Relaxed structures from a DFT study of N at the coincidence interface of Cu(111) with O-terminated α-quartz SiO2(0001)

They can include metastable forms and reference structures, such as a clean host or a free molecule. Learned potentials proposed many of the starting structures, and made any amorphous part.

A slab (Cu87NO36Si15), relaxed in r2SCAN with the first 21 atoms held:
139
Lattice="7.585 4.3792 0 -7.585 4.3792 0 0 0 38.24" pbc="T T F"
Si -5.202 5.273 15.037
Si -0.145 5.273 15.037
Si 4.911 5.273 15.037
O -5.682 3.957 15.834
O -0.626 3.957 15.834
O 4.431 3.957 15.834
O -2.486 2.061 16.173
O 2.571 2.061 16.173
O 0.042 6.44 16.173
Cu -2.304 3.803 17.198
Cu 2.752 3.803 17.198
Cu 0.224 8.182 17.198
Cu -1.096 1.52 17.548
Cu -3.625 5.899 17.548
Cu 1.432 5.899 17.548
Cu 1.357 1.556 17.64
Cu -4.838 3.718 17.564
Cu 0.218 3.717 17.564
Cu 5.275 3.717 17.564
Cu -1.172 5.935 17.64
Cu 3.885 5.936 17.64
O -0.528 1.845 6.505
O -3.056 6.228 6.506
O 2 6.226 6.506
O -0.758 3.024 7.581
O 4.3 3.026 7.585
O 1.77 7.404 7.583
Si -0.22 1.568 8.069
Si -2.748 5.947 8.07
Si 2.309 5.947 8.07
O 1.273 1.401 8.6
O -1.255 5.779 8.6
O 3.801 5.781 8.6
O -3.753 5.07 8.976
O 1.304 5.07 8.976
O 6.361 5.071 8.977
Si -5.201 5.305 9.665
Si -0.144 5.305 9.666
Si 4.912 5.305 9.666
O -5.661 3.917 10.357
O -0.603 3.916 10.358
O 4.453 3.917 10.357
O -2.516 2.098 10.776
O 2.54 2.098 10.775
O 0.012 6.476 10.775
Si -1.569 3.215 11.455
Si 3.488 3.216 11.455
Si 0.959 7.595 11.455
O -2.507 4.341 12.131
O 2.549 4.341 12.131
O 0.02 8.719 12.132
O -0.624 2.505 12.559
O -3.152 6.884 12.559
O 1.904 6.884 12.559
Si -0.14 1.125 13.244
Si -2.668 5.504 13.243
Si 2.389 5.505 13.243
O 1.289 1.38 13.95
O -1.239 5.76 13.95
O 3.818 5.761 13.95
O -3.767 5.026 14.327
O 1.29 5.026 14.327
O 6.346 5.026 14.328
Cu 0.138 0.81 19.532
Cu -1.117 3.026 19.549
Cu -2.39 5.188 19.531
Cu 2.665 5.186 19.528
Cu 1.41 7.405 19.547
Cu -3.617 3.044 19.563
Cu 1.436 3.043 19.561
Cu 3.941 3.023 19.552
Cu -4.898 5.199 19.615
Cu 0.159 5.198 19.614
Cu 5.214 5.197 19.614
Cu -1.091 7.424 19.563
Cu -2.37 2.296 21.627
Cu 0.153 2.289 21.623
Cu 2.681 2.296 21.629
Cu -6.178 4.479 21.628
Cu -3.63 4.485 21.646
Cu -1.119 4.482 21.626
Cu 1.427 4.48 21.646
Cu 3.936 4.48 21.63
Cu -2.373 6.67 21.622
Cu 0.155 6.676 21.623
Cu 2.685 6.669 21.61
Cu 6.48 4.484 21.653
Cu -1.109 1.565 23.709
Cu 1.419 1.558 23.695
Cu 2.689 3.748 23.707
Cu -4.896 3.755 23.681
Cu -2.36 3.757 23.697
Cu 0.159 3.753 23.687
Cu 5.21 3.753 23.696
Cu -3.634 5.949 23.698
Cu -1.099 5.945 23.693
Cu 1.432 5.947 23.683
Cu 3.957 5.944 23.687
Cu 0.157 8.13 23.703
Cu -3.621 3.03 25.736
Cu 0.181 5.219 25.739
Cu 1.429 7.406 25.738
Cu 0.152 0.827 25.775
Cu -1.097 3.026 25.76
Cu 1.422 3.011 25.764
Cu 3.952 3.024 25.779
Cu -4.895 5.214 25.762
Cu -2.361 5.226 25.762
Cu 2.705 5.208 25.756
Cu 5.209 5.208 25.786
Cu -1.118 7.407 25.77
Cu -2.354 2.28 27.821
Cu 0.167 2.299 27.834
Cu 2.67 2.277 27.846
Cu -6.149 4.479 27.815
Cu -3.615 4.462 27.805
Cu -1.067 4.507 27.781
Cu 1.429 4.481 27.794
Cu 0.138 6.711 27.789
Cu 2.708 6.661 27.773
Cu 3.946 4.5 27.888
Cu 6.499 4.498 27.854
Cu -2.376 6.653 27.869
N 3.867 2.918 29.296
Cu 1.322 5.976 29.745
Cu -4.88 3.68 29.783
Cu -2.221 3.758 29.781
Cu -1.019 1.601 29.936
Cu 1.435 1.617 29.929
Cu 0.196 3.787 29.875
Cu -1.085 5.956 29.903
Cu 5.368 3.853 29.98
Cu 4.072 6.03 29.988
Cu 0.205 8.189 29.957
Cu 2.611 4.02 30.175
Cu -3.617 5.711 30.314
Cu -3.484 3.684 31.74
Cu 2.418 6.37 31.73
Cu -5.783 4.466 31.774

A slab (Cu87NO36Si15), relaxed in r2SCAN with the first 21 atoms held:
139
Lattice="7.585 4.3792 0 -7.585 4.3792 0 0 0 38.24" pbc="T T F"
Si -5.202 5.273 15.037
Si -0.145 5.273 15.037
Si 4.911 5.273 15.037
O -5.682 3.957 15.834
O -0.626 3.957 15.834
O 4.431 3.957 15.834
O -2.486 2.061 16.173
O 2.571 2.061 16.173
O 0.042 6.44 16.173
Cu -2.304 3.803 17.198
Cu 2.752 3.803 17.198
Cu 0.224 8.182 17.198
Cu -1.096 1.52 17.548
Cu -3.625 5.899 17.548
Cu 1.432 5.899 17.548
Cu 1.357 1.556 17.64
Cu -4.838 3.718 17.564
Cu 0.218 3.717 17.564
Cu 5.275 3.717 17.564
Cu -1.172 5.935 17.64
Cu 3.885 5.936 17.64
O -0.53 1.843 6.509
O -3.056 6.223 6.509
O 1.999 6.223 6.509
O -0.758 3.022 7.586
O 4.301 3.022 7.586
O 1.771 7.401 7.586
Si -0.219 1.566 8.072
Si -2.747 5.945 8.073
Si 2.309 5.944 8.073
O 1.274 1.399 8.601
O -1.254 5.777 8.603
O 3.802 5.778 8.602
O -3.751 5.068 8.98
O 1.306 5.068 8.98
O 6.362 5.068 8.981
Si -5.201 5.304 9.668
Si -0.144 5.302 9.668
Si 4.913 5.303 9.668
O -5.661 3.915 10.359
O -0.603 3.914 10.36
O 4.453 3.915 10.359
O -2.517 2.096 10.778
O 2.54 2.096 10.778
O 0.012 6.474 10.778
Si -1.57 3.214 11.457
Si 3.487 3.215 11.457
Si 0.958 7.594 11.457
O -2.508 4.341 12.131
O 2.548 4.341 12.132
O 0.019 8.719 12.132
O -0.626 2.504 12.561
O -3.153 6.884 12.561
O 1.904 6.884 12.561
Si -0.14 1.124 13.244
Si -2.668 5.504 13.244
Si 2.389 5.504 13.244
O 1.29 1.38 13.949
O -1.238 5.76 13.949
O 3.818 5.76 13.949
O -3.767 5.026 14.328
O 1.291 5.026 14.328
O 6.347 5.025 14.329
Cu 0.134 0.808 19.529
Cu -1.121 3.027 19.547
Cu -2.392 5.187 19.531
Cu 2.664 5.186 19.531
Cu 1.407 7.406 19.549
Cu -3.621 3.044 19.561
Cu 1.434 3.044 19.564
Cu 3.937 3.024 19.551
Cu -4.904 5.198 19.615
Cu 0.156 5.197 19.616
Cu 5.211 5.198 19.613
Cu -1.095 7.423 19.563
Cu -2.381 2.296 21.623
Cu 0.145 2.29 21.616
Cu 2.677 2.297 21.625
Cu -6.186 4.482 21.631
Cu -3.636 4.483 21.644
Cu -1.125 4.481 21.633
Cu 3.93 4.479 21.632
Cu 6.474 4.485 21.647
Cu -2.378 6.669 21.623
Cu 0.148 6.675 21.624
Cu 2.676 6.667 21.613
Cu 1.421 4.48 21.652
Cu -1.121 1.57 23.698
Cu 1.412 1.569 23.687
Cu 0.147 3.75 23.696
Cu 2.682 3.746 23.71
Cu -4.908 3.752 23.68
Cu -2.376 3.751 23.701
Cu 5.206 3.755 23.697
Cu -3.641 5.947 23.691
Cu -1.109 5.943 23.699
Cu 1.414 5.944 23.691
Cu 3.943 5.943 23.69
Cu 0.147 8.128 23.698
Cu 0.142 0.838 25.744
Cu -4.905 5.213 25.739
Cu 1.414 7.4 25.744
Cu -3.647 3.024 25.755
Cu -1.12 3.027 25.777
Cu 1.409 3.019 25.772
Cu 3.947 3.022 25.771
Cu -2.377 5.216 25.756
Cu 0.152 5.209 25.767
Cu 2.676 5.21 25.755
Cu 5.198 5.215 25.773
Cu -1.115 7.407 25.772
Cu -2.389 2.301 27.836
Cu 0.127 2.287 27.834
Cu 2.685 2.28 27.803
Cu -6.171 4.485 27.774
Cu -3.632 4.487 27.816
Cu -1.119 4.498 27.837
Cu 1.422 4.477 27.831
Cu 3.929 4.482 27.839
Cu 6.468 4.507 27.833
Cu -2.369 6.673 27.833
Cu 0.166 6.675 27.802
Cu 2.683 6.664 27.818
Cu 1.385 1.59 29.827
Cu -4.952 3.783 29.806
Cu 0.114 8.148 29.826
Cu 2.667 3.703 29.888
Cu 5.206 3.722 29.863
Cu -2.323 3.832 29.936
Cu 0.178 3.774 29.858
Cu 1.41 5.921 29.885
Cu 3.906 5.859 29.938
Cu -3.623 5.962 29.886
Cu -1.075 5.981 29.888
Cu -1.09 1.55 30.012
N -2.4 2.313 31.086
Cu -5 5.236 31.758
Cu 1.351 7.482 31.757
Cu -3.842 3.142 31.853
